Relaxed crystal structures

CaTe2O5 (P21/c), relaxed in r2SCAN:
{"group": "P2_1/c", "cell": {"a": 9.469, "b": 5.735, "c": 11.093, "beta": 114.76}, "sites": [["Ca", "4e", 0.0221, 0.2012, 0.1396], ["Te", "4e", 0.2612, 0.6809, 0.2215], ["Te", "4e", 0.3492, 0.143, 0.4901], ["O", "4e", 0.1171, 0.6428, 0.5866], ["O", "4e", 0.1391, 0.511, 0.2855], ["O", "4e", 0.2043, 0.522, 0.8453], ["O", "4e", 0.2253, 0.0883, 0.5977], ["O", "4e", 0.4779, 0.6066, 0.0909]]}

PbTeO4 (Pbcn), relaxed in r2SCAN:
{"group": "Pbcn", "cell": {"a": 5.792, "b": 13.038, "c": 5.056}, "sites": [["Pb", "4c", 0, 0.1699, 0.25], ["Te", "4c", 0, 0.4307, 0.25], ["O", "8d", 0.1817, 0.4581, 0.5694], ["O", "8d", 0.2047, 0.3303, 0.1299]]}
